Relaxed surfaces of Pb3CdO4 (P-43n)

Miller indices refer to the conventional cell with roughly a = 6.6 Å. A slab's termination, or an adsorbate's site, needn't be the most stable one. Unless it was free, the lattice is the bulk crystal's, which may come from another functional.

A (100) slab (8 Cd, 32 O and 24 Pb atoms), relaxed in r2SCAN with the first 26 atoms held:
64
Lattice="6.5651 0 0 0 13.1302 0 0 0 27.5502" pbc="T T F"
O 5.29 1.275 11.767
O 1.275 5.29 11.767
O 5.29 7.84 11.767
O 1.275 11.855 11.767
Pb 3.283 0 12.134
Pb 3.283 6.565 12.134
O 2.008 2.008 12.5
O 4.557 4.557 12.5
O 2.008 8.573 12.5
O 4.557 11.123 12.5
Pb 0 1.641 13.775
Cd 3.283 3.283 13.775
Pb 0 4.924 13.775
Pb 0 8.206 13.775
Cd 3.283 9.848 13.775
Pb 0 11.489 13.775
O 4.557 2.008 15.05
O 2.008 4.557 15.05
O 4.557 8.573 15.05
O 2.008 11.123 15.05
Pb 3.283 0 15.416
Pb 3.283 6.565 15.416
O 1.275 1.275 15.783
O 5.29 5.29 15.783
O 1.275 7.84 15.783
O 5.29 11.855 15.783
O 0.611 6.157 6.933
Pb 5.115 6.077 7.622
Pb 0.827 1.999 7.674
Pb 1.223 8.255 7.667
Pb 2.911 12.189 8.299
Cd 1.849 5.219 8.394
O 5.786 7.927 8.732
O 1.038 0.298 8.9
O 2.205 3.184 8.863
O 2.498 10.221 9.199
O 5.788 4.811 9.327
O 2.074 7.122 9.424
O 4.071 12.723 10.001
Pb 4.602 9.495 10.27
Cd 0.06 6.635 10.495
Cd 6.217 12.879 10.529
Pb 4.422 3.27 10.585
Pb 1.106 9.854 10.828
Pb 0.952 3.207 10.905
Pb 0.952 9.923 16.645
Pb 1.106 3.276 16.723
Cd 6.217 0.251 17.021
Pb 4.422 9.861 16.965
Cd 0.06 6.495 17.055
Pb 4.602 3.636 17.281
O 4.071 0.408 17.549
O 2.074 6.008 18.126
O 5.788 8.32 18.224
O 2.498 2.91 18.351
O 2.205 9.946 18.687
O 1.038 12.832 18.651
O 5.786 5.203 18.818
Cd 1.849 7.912 19.156
Pb 2.911 0.941 19.251
Pb 1.223 4.876 19.883
Pb 5.115 7.053 19.928
Pb 0.827 11.131 19.876
O 0.611 6.974 20.618

A (100) slab (4 Cd, 16 O and 12 Pb atoms), relaxed in r2SCAN with the first 11 atoms held:
32
Lattice="6.5651 0 0 0 6.5651 0 0 0 27.1838" pbc="T T F"
Pb 1.641 0 12.134
Pb 4.924 0 12.134
Cd 3.283 3.283 12.134
O 2.008 2.008 13.409
O 4.557 4.557 13.409
Pb 0 3.283 13.775
O 5.29 1.275 14.142
O 1.275 5.29 14.142
Cd 0 0 15.416
Pb 3.283 1.641 15.416
Pb 3.283 4.924 15.416
Pb 0 3.283 6.568
O 5.937 1.968 8.069
O 0.628 4.597 8.069
Cd 0 0 8.887
Pb 3.3 1.648 8.866
Pb 3.265 4.917 8.866
O 1.438 1.222 9.993
O 5.127 5.343 9.993
Pb 0 3.283 10.101
O 4.376 1.983 10.693
O 2.189 4.582 10.693
O 4.711 3.121 16.219
O 1.854 3.444 16.219
O 1.017 1.083 17.048
O 5.548 5.482 17.048
Pb 0 3.283 17.492
Cd 3.283 3.283 18.113
O 3.628 1.335 18.654
O 2.938 5.23 18.654
Pb 1.644 0.401 19.024
Pb 4.922 6.165 19.024

A (111) slab (6 Cd, 24 O and 18 Pb atoms), relaxed in r2SCAN with the first 20 atoms held:
48
Lattice="9.2845 0 0 4.6422 8.0406 0 0 0 25.1565" pbc="T T F"
O 9.284 5.36 10.366
Pb 8.124 3.35 11
Pb 11.606 5.36 11
Pb 8.124 7.371 11
O 2.839 1.639 11.212
O 6.445 1.639 11.212
O 4.642 4.762 11.212
Cd 4.642 2.68 11.948
O 0 0 12.261
Pb 6.963 0 12.896
Pb 1.161 2.01 12.896
Pb 5.803 6.03 12.896
O 7.482 4.319 13.107
O 11.087 4.319 13.107
O 9.284 7.442 13.107
Cd 9.284 5.36 13.843
O 4.642 2.68 14.156
Pb 3.482 0.67 14.791
Pb 6.963 2.68 14.791
Pb 3.482 4.69 14.791
Pb 8.31 2.365 7.282
Pb 12.366 6.014 7.282
Pb 7.178 7.702 7.282
O 7.436 4.187 8.054
O 11.225 4.346 8.054
O 9.193 7.548 8.054
Cd 9.284 5.36 8.261
Pb 6.091 0.994 8.965
Pb 2.458 2.268 8.965
O 4.642 2.68 9.008
Pb 5.378 4.778 8.965
O 9.289 2.006 9.165
O 6.378 7.034 9.165
O 12.187 7.041 9.165
Cd 0 0 10.108
O 9.455 2.194 15.08
O 6.457 6.796 15.08
O 11.942 7.091 15.08
Cd 0 0 15.713
O 9.284 5.36 16.107
O 4.757 0.586 16.557
O 2.772 3.628 16.557
O 6.398 3.827 16.557
Cd 4.642 2.68 17.033
Pb 9.876 3.2 17.011
Pb 7.118 5.929 17.011
Pb 10.86 6.953 17.011
O 0 0 17.761
